Relaxed structures from a DFT study of an O vacancy in amorphous Ga-Zn oxide (Ga:Zn = 1:1)

They can include metastable forms and reference structures, such as a clean host or a free molecule. Learned potentials proposed many of the starting structures, and made any amorphous part.

A periodic cell (Ga36O89Zn36, charge +2), relaxed in r2SCAN:
161
Lattice="12.65 0 0 0 12.65 0 0 0 12.65" pbc="T T T"
O 5.399 3.466 0.106
O 7.844 7.157 0.054
O 7.173 10.061 0.192
O 10.139 9.174 0.395
Zn 10.67 0.117 0.456
O 5.561 0.463 0.487
Ga 6.515 8.364 0.528
Ga 9.173 2.988 0.717
Ga 3.883 12.343 0.707
O 11.014 6.304 0.75
Ga 3.948 4.286 0.903
Zn 7.146 12.023 0.877
O 10.688 1.964 1.049
Zn 9.499 7.461 1.043
O 4.199 10.524 0.973
Ga 6.124 2.126 1.109
O 2.615 2.998 1.127
Zn 2.456 9.429 1.134
O 1.205 6.064 1.244
Zn 11.663 9.87 1.223
O 0.851 10.583 1.267
O 7.883 1.842 1.47
Ga 12.202 5.642 1.974
O 4.029 5.701 2.05
O 11.246 11.763 2.056
O 0.575 1.151 2.309
O 9.227 4.041 2.277
O 3.353 0.316 2.373
O 6.144 8.424 2.372
Ga 0.411 11.961 2.438
Ga 2.323 1.817 2.512
Ga 11.722 2.302 2.487
Ga 2.414 6.474 2.546
O 12.497 3.947 2.658
O 2.404 8.325 2.707
Zn 5.157 10.225 2.731
O 5.417 2.5 2.814
O 6.408 11.89 2.909
Zn 5.438 6.691 2.989
O 9.054 7.272 2.986
O 11.563 9.154 3.13
Ga 8.54 5.414 3.249
Zn 5.064 0.605 3.341
Zn 8.679 2.272 3.412
O 6.707 5.29 3.439
O 8.648 10.298 3.595
Zn 10.457 10.85 3.568
O 11.875 6.409 3.667
Zn 7.694 8.662 3.656
Zn 0.783 9.238 3.749
O 9.102 0.48 4.046
Ga 10.65 7.749 3.956
O 0.96 11.213 4.035
O 10.817 2.369 4.145
Ga 6.063 3.664 4.145
Ga 7.831 11.837 4.135
O 2.257 2.471 4.203
O 2.04 5.653 4.161
Zn 1.06 3.932 4.251
O 4.206 10.247 4.394
Zn 3.324 8.587 4.624
Zn 10.965 4.25 4.814
O 4.556 7.03 4.751
O 7.564 2.964 4.93
O 9.404 5.308 4.855
O 4.399 0.747 5.162
Zn 0.542 6.49 5.246
O 11.062 11.644 5.247
Ga 10.566 0.871 5.313
O 4.607 3.819 5.263
O 1.5 8.307 5.309
Zn 3.559 5.466 5.417
O 6.988 8.526 5.409
Ga 3.55 2.34 5.51
Zn 3.447 11.563 5.546
O 12.609 4.486 5.732
O 10.522 8.369 5.686
Ga 0.301 11.818 5.675
O 7.314 11.891 5.954
O 12.41 1.002 6.081
Ga 5.826 7.31 6.106
Zn 8.306 5.537 6.371
Zn 6.32 10.056 6.426
Zn 5.687 0.278 6.532
O 1.957 12.304 6.516
Zn 10.79 10.139 6.623
O 9.457 1.279 6.821
Zn 7.8 2.635 6.827
O 6.541 5.796 6.894
O 4.813 11.237 7.038
O 2.596 2.506 7.125
O 0.129 10.463 7.092
Ga 1.207 1.232 7.242
O 12.522 6.858 7.162
Ga 10.739 7.354 7.249
Zn 0.943 8.584 7.151
O 3.093 5.634 7.26
O 4.976 8.271 7.414
Ga 8.514 12.352 7.378
O 6.229 1.774 7.522
O 9.738 5.9 7.529
Zn 0.058 4.892 7.607
O 9.538 10.946 7.764
O 7.071 9.846 8.196
Ga 3.005 4.071 8.262
Zn 3.413 7.305 8.26
Zn 10.171 2.186 8.512
O 10.397 8.641 8.504
O 8.574 3.399 8.631
Ga 1.056 11.222 8.588
Zn 5.933 5.407 8.7
O 2.046 8.591 8.681
O 0.564 0.437 8.831
O 11.421 3.748 8.836
Ga 4.456 11.1 8.83
O 1.336 4.266 8.944
Ga 8.742 9.516 8.861
O 7.902 0.16 9.064
Ga 5.998 8.535 9.079
Ga 6.344 1.115 9.241
O 4.586 4.092 9.173
Zn 9.89 4.949 9.155
O 2.721 11.544 9.252
O 4.972 6.927 9.593
O 5.037 12.63 9.703
O 10.502 0.945 9.88
O 7.681 8.094 9.856
O 4.911 9.749 9.968
O 0.337 10.307 10.031
Zn 11.272 9.393 10.136
Ga 0.081 3.72 10.17
Zn 3.236 0.476 10.274
O 7.136 5.239 10.283
Ga 12.198 0.715 10.427
Ga 7.834 3.53 10.387
Zn 9.194 12.342 10.433
O 6.376 2.422 10.529
Ga 1.398 8.605 10.456
O 9.477 10.304 10.46
O 9.888 6.203 10.641
O 3.238 2.314 10.732
Ga 4.716 3.353 10.895
Ga 8.114 6.673 10.912
O 2.397 7.08 10.923
O 12.307 7.988 11.043
O 0.343 2.218 11.141
Ga 4.165 6.713 11.223
O 12.612 5.045 11.412
Ga 11.449 6.459 11.584
O 9.086 3.452 11.658
Zn 4.229 9.698 11.72
O 3.636 4.998 11.833
O 2.268 9.619 11.831
Zn 1.089 11.225 11.895
O 12.082 12.232 11.85
Zn 1.654 5.709 12.008
O 2.519 0.048 12.177
Zn 1.966 2.05 12.166
Ga 8.901 10.217 12.228
O 4.925 7.929 12.381
O 8.898 12.091 12.473

A periodic cell (Ga36O89Zn36, charge +2), relaxed in HSE06:
161
Lattice="12.65 0 0 0 12.65 0 0 0 12.65" pbc="T T T"
O 7.846 7.159 0.049
O 5.388 3.455 0.104
O 7.183 10.054 0.194
O 10.137 9.174 0.399
Zn 10.674 0.123 0.454
O 5.567 0.463 0.498
Ga 6.521 8.362 0.53
Ga 9.176 2.998 0.725
O 11.022 6.304 0.742
Ga 3.889 12.345 0.711
Ga 3.944 4.283 0.897
Zn 7.142 12.011 0.868
Zn 9.503 7.456 1.04
O 4.197 10.53 0.974
O 10.686 1.97 1.055
Ga 6.127 2.128 1.109
O 2.613 2.997 1.124
Zn 2.453 9.447 1.142
Zn 11.654 9.871 1.244
O 1.203 6.045 1.252
O 0.845 10.593 1.271
O 7.883 1.861 1.473
Ga 12.198 5.645 1.974
O 4.023 5.698 2.042
O 11.242 11.764 2.057
O 0.571 1.152 2.314
O 9.229 4.051 2.277
O 3.356 0.329 2.365
O 6.151 8.417 2.37
Ga 0.4 11.964 2.44
Ga 2.318 1.819 2.507
Ga 11.72 2.301 2.489
Ga 2.411 6.469 2.544
O 12.47 3.954 2.672
O 2.391 8.315 2.699
Zn 5.157 10.224 2.734
O 5.431 2.499 2.812
O 6.408 11.889 2.921
Zn 5.436 6.681 2.988
O 9.06 7.268 2.989
O 11.556 9.161 3.141
Zn 5.063 0.61 3.338
Ga 8.54 5.413 3.255
Zn 8.676 2.264 3.414
O 6.71 5.283 3.434
O 8.646 10.301 3.611
Zn 10.453 10.86 3.577
O 11.879 6.428 3.655
Zn 7.697 8.662 3.659
Zn 0.78 9.245 3.753
Ga 10.649 7.754 3.957
O 0.936 11.22 4.035
O 9.099 0.474 4.06
O 10.818 2.353 4.144
Ga 6.066 3.662 4.143
Ga 7.829 11.836 4.143
O 2.26 2.481 4.191
Zn 1.06 3.941 4.246
O 2.046 5.656 4.16
O 4.174 10.244 4.375
Zn 3.316 8.575 4.612
Zn 10.962 4.24 4.796
O 4.561 7.03 4.753
O 7.562 2.965 4.928
O 9.401 5.303 4.855
O 4.401 0.752 5.161
Zn 0.539 6.493 5.239
Ga 10.565 0.867 5.321
O 4.605 3.81 5.25
O 1.494 8.31 5.309
O 11.061 11.648 5.258
Zn 3.568 5.464 5.416
O 6.979 8.526 5.408
Ga 3.544 2.337 5.5
Zn 3.454 11.563 5.547
O 12.601 4.494 5.72
O 10.52 8.368 5.686
Ga 0.298 11.823 5.679
O 7.318 11.893 5.961
O 12.407 1.001 6.089
Ga 5.821 7.316 6.111
Zn 8.312 5.574 6.372
Zn 6.343 10.056 6.444
Zn 5.683 0.271 6.529
O 1.954 12.31 6.498
Zn 10.792 10.145 6.633
O 9.457 1.27 6.826
Zn 7.799 2.608 6.822
O 6.543 5.808 6.893
O 4.816 11.229 7.036
O 2.594 2.503 7.114
O 0.136 10.471 7.098
Ga 1.211 1.224 7.239
O 12.515 6.86 7.156
Ga 10.742 7.361 7.247
Zn 0.941 8.583 7.152
O 3.108 5.63 7.26
O 4.984 8.267 7.427
Ga 8.514 12.349 7.386
O 6.236 1.755 7.528
O 9.734 5.921 7.536
Zn 0.047 4.891 7.595
O 9.529 10.941 7.768
O 7.076 9.84 8.211
Ga 3.005 4.069 8.252
Zn 3.42 7.303 8.27
Zn 10.166 2.189 8.523
O 10.397 8.649 8.497
O 8.575 3.396 8.64
Ga 1.049 11.224 8.598
Zn 5.927 5.409 8.701
O 2.035 8.57 8.688
O 0.567 0.436 8.828
O 11.421 3.756 8.835
Ga 4.454 11.095 8.824
O 1.335 4.258 8.922
Ga 8.743 9.512 8.87
O 7.905 0.158 9.068
Zn 9.883 4.95 9.147
Ga 5.999 8.536 9.089
Ga 6.349 1.109 9.246
O 4.578 4.092 9.174
O 2.722 11.549 9.228
O 4.974 6.928 9.605
O 5.044 12.62 9.694
O 10.509 0.939 9.877
O 7.681 8.089 9.856
O 4.909 9.751 9.965
O 0.339 10.306 10.034
Zn 11.277 9.385 10.129
Ga 0.086 3.729 10.156
Zn 3.255 0.467 10.277
O 7.145 5.24 10.276
Ga 12.203 0.726 10.423
Ga 7.83 3.531 10.39
Zn 9.201 12.335 10.43
O 6.372 2.426 10.52
Ga 1.397 8.602 10.461
O 9.478 10.296 10.465
O 9.886 6.198 10.644
O 3.247 2.308 10.729
Ga 4.713 3.35 10.89
Ga 8.115 6.67 10.912
O 2.406 7.091 10.945
O 12.308 7.979 11.035
O 0.35 2.229 11.122
Ga 4.169 6.713 11.231
O 12.621 5.054 11.392
Ga 11.449 6.454 11.576
O 9.065 3.453 11.671
Zn 4.219 9.685 11.717
O 3.643 5.001 11.835
O 2.263 9.619 11.833
O 12.094 12.251 11.847
Zn 1.093 11.23 11.901
Zn 1.652 5.718 12.013
O 2.536 0.048 12.174
Zn 1.971 2.047 12.154
Ga 8.906 10.215 12.23
O 4.938 7.929 12.377
O 8.903 12.084 12.471

A periodic cell (Ga36O89Zn36, charge +2), relaxed in r2SCAN:
161
Lattice="12.65 0 0 0 12.65 0 0 0 12.65" pbc="T T T"
O 5.377 3.431 0.097
O 7.849 7.026 0.203
O 7.187 10.021 0.18
O 10.145 9.171 0.362
Zn 10.638 0.109 0.457
O 5.569 0.438 0.493
Ga 6.552 8.32 0.522
Ga 9.177 3.025 0.717
Ga 3.876 12.338 0.704
O 11.054 6.331 0.759
Ga 3.938 4.291 0.871
Zn 7.106 11.934 0.899
O 10.679 1.968 1.02
O 4.183 10.517 0.977
Ga 6.121 2.107 1.112
O 2.603 3.004 1.104
Zn 9.536 7.476 1.081
Zn 2.402 9.419 1.104
Zn 11.655 9.87 1.234
O 0.832 10.62 1.228
O 1.238 6.03 1.251
O 7.886 1.9 1.489
Ga 12.231 5.646 1.983
O 4.026 5.719 1.983
O 11.231 11.773 2.061
O 0.569 1.158 2.293
O 9.302 4.073 2.267
O 6.13 8.415 2.343
O 3.342 0.314 2.363
Ga 0.401 11.967 2.432
Ga 2.32 1.822 2.493
Ga 11.71 2.299 2.464
Ga 2.442 6.516 2.559
O 12.477 3.944 2.673
O 2.358 8.346 2.653
O 5.406 2.465 2.816
Zn 5.064 10.147 2.764
Zn 5.463 6.655 2.918
O 6.386 11.839 2.916
O 9.081 7.282 3.011
O 11.616 9.165 3.143
Ga 8.562 5.417 3.237
Zn 5.055 0.565 3.336
Zn 8.677 2.257 3.403
O 6.73 5.252 3.384
Zn 7.686 8.655 3.63
O 8.659 10.281 3.58
Zn 10.467 10.834 3.569
O 11.88 6.402 3.678
Zn 0.909 9.235 3.748
Ga 10.686 7.771 3.959
O 0.956 11.227 4.031
O 9.066 0.463 4.068
O 10.797 2.35 4.123
Ga 6.069 3.648 4.119
O 2.034 5.642 4.14
Ga 7.814 11.798 4.139
O 2.263 2.464 4.19
Zn 1.067 3.926 4.243
O 4.153 10.233 4.427
O 4.569 6.93 4.626
Zn 10.978 4.254 4.758
O 7.568 2.958 4.918
O 9.399 5.291 4.861
Zn 3.463 8.581 5.137
O 4.387 0.725 5.161
Zn 0.564 6.488 5.246
O 11.048 11.646 5.25
Ga 10.552 0.866 5.3
O 4.627 3.796 5.261
Zn 3.563 5.44 5.381
O 1.52 8.296 5.353
O 6.953 8.513 5.364
Ga 3.556 2.329 5.496
Zn 3.433 11.568 5.558
O 12.606 4.475 5.719
O 10.524 8.372 5.694
Ga 0.291 11.814 5.67
Ga 5.775 7.294 6.026
O 7.293 11.841 5.962
O 12.409 1.001 6.067
Zn 8.282 5.58 6.339
Zn 6.244 9.985 6.446
Zn 5.7 0.273 6.508
Zn 10.765 10.144 6.603
O 1.942 12.278 6.551
O 9.455 1.27 6.826
Zn 7.803 2.653 6.809
O 6.521 5.852 6.889
O 4.543 8.345 6.912
O 2.604 2.491 7.115
O 0.089 10.47 7.098
O 4.838 11.242 7.072
Ga 1.199 1.235 7.237
O 3.066 5.615 7.223
O 12.497 6.842 7.164
Zn 0.879 8.589 7.162
Ga 10.724 7.353 7.252
Ga 8.498 12.359 7.36
O 6.245 1.77 7.502
Zn 0.061 4.881 7.587
O 9.643 5.968 7.571
O 9.425 10.873 7.704
Zn 3.37 7.35 8.135
O 7.079 9.381 8.116
Ga 3.001 4.069 8.24
Zn 10.167 2.217 8.498
O 10.411 8.623 8.54
O 8.557 3.414 8.623
Ga 1.043 11.234 8.577
Zn 5.939 5.417 8.667
O 2.015 8.613 8.675
O 0.55 0.449 8.829
O 11.405 3.774 8.834
Ga 4.429 11.127 8.843
O 1.329 4.24 8.918
Ga 8.768 9.481 8.867
O 7.847 0.084 9.055
Ga 6.334 1.124 9.223
O 4.577 4.145 9.169
Zn 9.88 4.975 9.154
O 2.702 11.54 9.274
Ga 6.114 8.542 9.433
O 4.987 7.031 9.46
O 5.003 0.022 9.693
O 10.47 0.96 9.857
O 4.969 9.835 10.017
O 0.335 10.333 10.035
Ga 0.079 3.734 10.163
Zn 11.283 9.415 10.158
Zn 3.204 0.5 10.267
O 7.133 5.296 10.271
O 7.743 8.238 10.272
Ga 12.166 0.727 10.419
Ga 7.812 3.563 10.374
Ga 1.402 8.617 10.447
O 9.5 10.358 10.423
O 6.362 2.447 10.495
Zn 9.16 12.38 10.45
O 3.205 2.344 10.7
O 9.908 6.197 10.669
Ga 4.696 3.363 10.882
O 2.416 7.084 10.892
Ga 8.155 6.628 11.05
O 0.315 2.228 11.133
Ga 4.18 6.709 11.131
O 12.326 8.004 11.052
O 12.643 5.066 11.397
Ga 11.476 6.473 11.595
O 9.046 3.508 11.663
O 3.68 5.006 11.778
O 2.273 9.63 11.81
Zn 4.229 9.71 11.76
O 12.049 12.244 11.837
Zn 1.073 11.247 11.877
Zn 1.675 5.742 12.02
O 2.515 0.062 12.169
Zn 1.944 2.058 12.151
O 5.025 7.921 12.23
Ga 8.898 10.201 12.179
O 8.866 12.078 12.47

A periodic cell (Ga36O89Zn36, charge +2), relaxed in HSE06:
161
Lattice="12.65 0 0 0 12.65 0 0 0 12.65" pbc="T T T"
O 5.368 3.421 0.096
O 7.852 7.03 0.198
O 7.198 10.016 0.184
O 10.144 9.172 0.369
Zn 10.645 0.115 0.455
O 5.574 0.439 0.504
Ga 6.559 8.321 0.523
Ga 9.178 3.033 0.725
Ga 3.882 12.341 0.708
O 11.062 6.328 0.751
Ga 3.935 4.288 0.864
Zn 7.106 11.928 0.893
O 10.677 1.974 1.028
O 4.181 10.524 0.975
Ga 6.124 2.111 1.111
O 2.603 3.003 1.1
Zn 9.54 7.469 1.079
Zn 2.398 9.441 1.11
O 0.826 10.633 1.23
O 1.235 6.006 1.257
Zn 11.649 9.87 1.255
O 7.886 1.914 1.49
Ga 12.226 5.648 1.984
O 4.018 5.718 1.972
O 11.227 11.774 2.063
O 0.565 1.159 2.299
O 9.298 4.081 2.268
O 6.137 8.409 2.341
O 3.345 0.329 2.355
Ga 0.39 11.97 2.435
Ga 2.315 1.824 2.488
Ga 11.707 2.299 2.468
Ga 2.436 6.511 2.554
O 2.331 8.333 2.635
O 12.45 3.95 2.687
O 5.421 2.465 2.814
Zn 5.067 10.145 2.767
Zn 5.458 6.646 2.915
O 6.388 11.838 2.929
O 9.086 7.278 3.014
Ga 8.561 5.415 3.243
O 11.608 9.171 3.154
Zn 5.055 0.572 3.332
Zn 8.673 2.248 3.407
O 6.732 5.247 3.38
Zn 7.691 8.655 3.634
O 8.658 10.284 3.598
Zn 10.464 10.843 3.579
O 11.885 6.421 3.666
Zn 0.911 9.239 3.751
Ga 10.685 7.775 3.961
O 0.933 11.232 4.031
O 9.063 0.458 4.083
O 10.796 2.336 4.124
Ga 6.072 3.647 4.118
O 2.039 5.644 4.138
Ga 7.812 11.797 4.149
O 2.266 2.474 4.178
Zn 1.065 3.935 4.237
O 4.114 10.23 4.404
O 4.575 6.927 4.626
Zn 10.972 4.245 4.745
O 7.566 2.96 4.917
O 9.394 5.286 4.862
Zn 3.465 8.575 5.139
O 4.391 0.731 5.16
O 4.625 3.787 5.248
Zn 0.563 6.492 5.239
Ga 10.551 0.863 5.308
O 11.046 11.649 5.262
Zn 3.571 5.437 5.377
O 1.517 8.297 5.354
O 6.945 8.514 5.364
Ga 3.549 2.327 5.486
Zn 3.439 11.572 5.554
O 12.598 4.482 5.708
O 10.523 8.372 5.694
Ga 0.287 11.818 5.674
Ga 5.769 7.299 6.027
O 7.296 11.843 5.971
O 12.406 0.999 6.075
Zn 8.289 5.62 6.343
Zn 5.694 0.266 6.507
Zn 6.268 9.984 6.465
O 1.939 12.285 6.532
Zn 10.765 10.149 6.614
O 9.454 1.261 6.832
Zn 7.801 2.626 6.803
O 6.523 5.866 6.89
O 4.535 8.34 6.907
O 2.601 2.487 7.104
O 0.095 10.478 7.104
O 4.841 11.233 7.07
Ga 1.203 1.226 7.232
O 3.08 5.609 7.22
O 12.493 6.844 7.159
Ga 10.729 7.36 7.25
Zn 0.88 8.589 7.163
Ga 8.498 12.357 7.368
O 6.253 1.75 7.509
Zn 0.052 4.88 7.576
O 9.646 5.986 7.575
O 9.414 10.868 7.709
Zn 3.375 7.347 8.138
O 7.084 9.366 8.13
Ga 3.001 4.066 8.229
Zn 10.162 2.22 8.51
O 10.41 8.63 8.532
O 8.558 3.413 8.634
Ga 1.034 11.237 8.587
Zn 5.932 5.42 8.668
O 2.004 8.588 8.683
O 0.55 0.448 8.825
O 11.406 3.781 8.832
Ga 4.426 11.121 8.836
O 1.328 4.231 8.897
Ga 8.769 9.477 8.874
O 7.852 0.086 9.06
Zn 9.874 4.976 9.147
Ga 6.34 1.118 9.23
O 4.57 4.143 9.166
O 2.702 11.547 9.248
O 4.99 7.035 9.472
Ga 6.117 8.543 9.452
O 5.013 0.009 9.683
O 10.477 0.955 9.856
O 4.966 9.836 10.013
O 0.335 10.331 10.037
Ga 0.085 3.743 10.148
Zn 11.287 9.405 10.15
Zn 3.225 0.49 10.272
O 7.141 5.296 10.266
O 7.745 8.233 10.276
Ga 12.172 0.739 10.414
Ga 7.808 3.564 10.378
O 9.499 10.347 10.428
Zn 9.169 12.37 10.447
O 6.357 2.452 10.487
Ga 1.401 8.614 10.452
O 3.215 2.337 10.697
O 9.905 6.191 10.673
Ga 4.693 3.364 10.876
O 2.426 7.097 10.921
O 12.326 7.995 11.045
O 0.324 2.24 11.114
Ga 8.156 6.624 11.051
Ga 4.185 6.71 11.139
O 0 5.075 11.376
Ga 11.476 6.467 11.588
O 9.024 3.508 11.676
O 3.692 5.008 11.776
O 2.269 9.631 11.809
Zn 4.22 9.701 11.757
O 12.062 12.264 11.832
Zn 1.077 11.252 11.883
Zn 1.672 5.749 12.023
Zn 1.951 2.057 12.139
O 2.533 0.062 12.165
O 5.04 7.924 12.224
Ga 8.905 10.199 12.183
O 8.875 12.071 12.468

A periodic cell (Ga36O89Zn36, charge +2), relaxed in r2SCAN:
161
Lattice="12.65 0 0 0 12.65 0 0 0 12.65" pbc="T T T"
O 7.104 9.854 0.099
O 5.312 0.519 0.328
O 8.039 7.034 0.271
Zn 10.577 0.072 0.413
Ga 3.752 12.264 0.648
Ga 3.525 4.435 0.691
O 4.136 10.476 0.746
O 7.55 1.789 0.757
Ga 6.691 8.165 0.797
Zn 2.576 9.259 0.803
Ga 5.791 2.22 0.89
Ga 9.002 2.838 0.931
Zn 11.6 9.74 0.997
O 0.893 10.462 0.988
Zn 7.182 12.423 0.962
O 10.56 1.87 1.145
O 2.448 2.935 1.054
O 10.591 5.696 1.079
Zn 9.735 7.507 1.165
O 0.891 6.178 1.409
O 11.264 11.546 1.891
O 3.893 5.593 2.064
Ga 12.038 5.513 2.212
O 3.177 0.24 2.316
O 0.47 0.956 2.339
O 11.068 8.455 2.273
Ga 0.428 11.722 2.333
O 2.668 8.27 2.438
Ga 2.171 1.776 2.481
O 8.831 3.687 2.536
Ga 2.324 6.494 2.513
O 6.181 8.291 2.546
Ga 11.658 2.171 2.573
O 5.311 2.411 2.673
O 12.485 3.791 2.724
O 6.251 11.824 2.693
Zn 5.293 6.61 3.041
Zn 5.183 10.054 3.062
Zn 4.934 0.52 3.21
O 8.935 7.078 3.192
Ga 8.429 5.274 3.39
Zn 10.168 11.797 3.403
O 8.643 0.302 3.541
O 6.576 5.187 3.467
O 11.711 6.268 3.93
Ga 10.6 7.766 3.869
Zn 2.045 9.361 3.864
O 0.78 10.827 3.906
Zn 8.734 2.213 3.978
Ga 5.89 3.568 4.007
Zn 7.683 8.539 4.02
O 9.043 10.275 4.05
O 1.965 5.671 4.132
Ga 7.544 11.537 4.121
O 10.75 2.094 4.179
O 2.134 2.429 4.188
Zn 0.963 3.93 4.345
O 3.724 10.266 4.382
O 6.492 10.005 4.623
O 4.688 6.993 4.908
O 9.118 4.739 5.03
O 4.447 0.787 5.141
O 7.148 2.691 5.079
O 4.468 3.781 5.179
O 11.283 12.007 5.239
Zn 10.939 4.788 5.328
Zn 0.692 6.627 5.319
Zn 3.493 5.487 5.351
Ga 3.42 2.303 5.506
O 1.978 8.25 5.502
O 10.717 8.467 5.588
Ga 0.375 11.42 5.605
Ga 11.024 1.161 5.728
O 7.578 7.539 5.686
Zn 10.011 10.274 5.745
Zn 3.496 11.754 5.662
Zn 3.941 8.808 5.761
Zn 6.224 1.137 5.932
O 0.057 4.652 5.866
O 7.285 12.171 5.991
O 1.715 12.601 6.109
Ga 5.979 6.9 6.233
Zn 8.484 6.023 6.355
Zn 6.387 10.346 6.492
O 9.525 1.366 6.792
O 12.21 1.981 6.81
O 4.51 10.716 6.985
Zn 7.241 3.513 7.096
O 2.611 2.421 7.217
O 6.672 5.428 7.229
O 3.052 5.467 7.221
O 0.022 7.032 7.227
Zn 1.183 8.628 7.209
O 0.364 10.397 7.165
Ga 1.117 1.246 7.33
O 10.132 5.984 7.273
Ga 10.94 7.64 7.264
Ga 8.607 12.498 7.298
O 5.005 7.962 7.404
O 9.498 10.903 7.439
O 6.08 2.076 7.589
Zn 0.165 5.051 7.733
O 7.107 9.592 8.053
Zn 10.276 2.403 8.339
Ga 2.991 3.964 8.31
Zn 3.424 7.011 8.287
O 8.629 3.641 8.742
Ga 8.811 9.64 8.73
Ga 0.984 11.171 8.737
O 0.406 0.295 8.827
O 2.219 8.396 8.787
O 10.303 8.49 8.76
Ga 4.421 11.037 8.781
O 7.885 0.193 8.933
O 11.437 3.979 8.91
Zn 9.902 5.205 9.002
O 2.712 11.652 9.012
Ga 6.341 1.117 9.108
O 1.412 4.437 9.118
Zn 5.898 5.479 9.052
Ga 5.97 8.474 9.102
O 4.558 4.112 9.25
O 5.05 12.602 9.567
O 4.754 6.948 9.789
O 10.322 1.241 9.896
O 7.554 7.983 9.955
O 4.982 9.774 9.987
Zn 3.249 0.418 10.208
Ga 0.103 3.776 10.213
Ga 12.015 0.789 10.331
O 0.603 10.27 10.293
O 9.049 10.57 10.276
Ga 1.356 8.588 10.376
Zn 9.11 12.499 10.415
O 6.524 2.355 10.524
Ga 7.952 3.554 10.484
O 3.245 2.254 10.642
O 7.046 5.158 10.61
Zn 10.883 8.113 10.631
O 9.809 6.22 10.734
Ga 4.812 3.142 10.775
O 0.387 2.161 10.971
O 0.02 7.492 10.96
Ga 7.97 6.669 11.104
Ga 3.938 7.027 11.471
O 12.303 4.751 11.682
O 2.584 8.309 11.734
O 11.855 12.274 11.709
O 9.209 3.704 11.911
Zn 5.203 9.843 11.881
Zn 0.897 11.387 11.879
Ga 10.548 5.045 12.017
O 2.92 5.537 11.966
Ga 8.77 10.183 12.025
Zn 1.938 1.999 12.073
Zn 0.961 6.204 12.101
O 2.413 12.641 12.059
O 5.207 7.863 12.447
O 10.221 9.027 12.352
O 8.816 12.016 12.524
O 5.036 3.622 12.578
